Relaxed crystal structures

V2Re3B3 (I4cm), relaxed in r2SCAN:
{"group": "I4cm", "cell": {"a": 5.651, "c": 10.766}, "sites": [["Re", "4a", 0, 0, 0], ["V", "8c", 0.164, 0.664, 0.1311], ["Re", "8c", 0.1767, 0.6767, 0.8341], ["B", "8c", 0.3835, 0.8835, -0.0142], ["B", "4a", 0, 0, 0.2269]]}

V3Re3Os2B4 (Pm), relaxed in r2SCAN:
{"group": "Pm", "cell": {"a": 5.398, "b": 4.502, "c": 5.416, "beta": 89.89}, "sites": [["V", "1a", 0.667, 0, 0.167], ["V", "1a", 0.8396, 0, 0.6641], ["Re", "1a", 0.3422, 0, 0.8389], ["Os", "1a", 0.175, 0, 0.3309], ["V", "1b", 0.3358, 0.5, 0.1677], ["Re", "1b", 0.1697, 0.5, 0.6708], ["Os", "1b", 0.6756, 0.5, 0.8355], ["Re", "1b", 0.8289, 0.5, 0.3329], ["B", "2c", 0.001, 0.234, 0.0003], ["B", "2c", 0.5054, 0.2436, 0.4997]]}

V3Re5B4 (Amm2), relaxed in r2SCAN:
{"group": "Amm2", "cell": {"a": 4.559, "b": 7.711, "c": 7.565}, "sites": [["V", "2a", 0, 0, 0.166], ["V", "2a", 0, 0, 0.832], ["V", "2b", 0.5, 0, 0.3264], ["Re", "2b", 0.5, 0, 0.6674], ["Re", "4d", 0, 0.1665, 0.4938], ["Re", "4e", 0.5, 0.1664, 0.001], ["B", "8f", 0.2429, 0.2502, 0.2476]]}
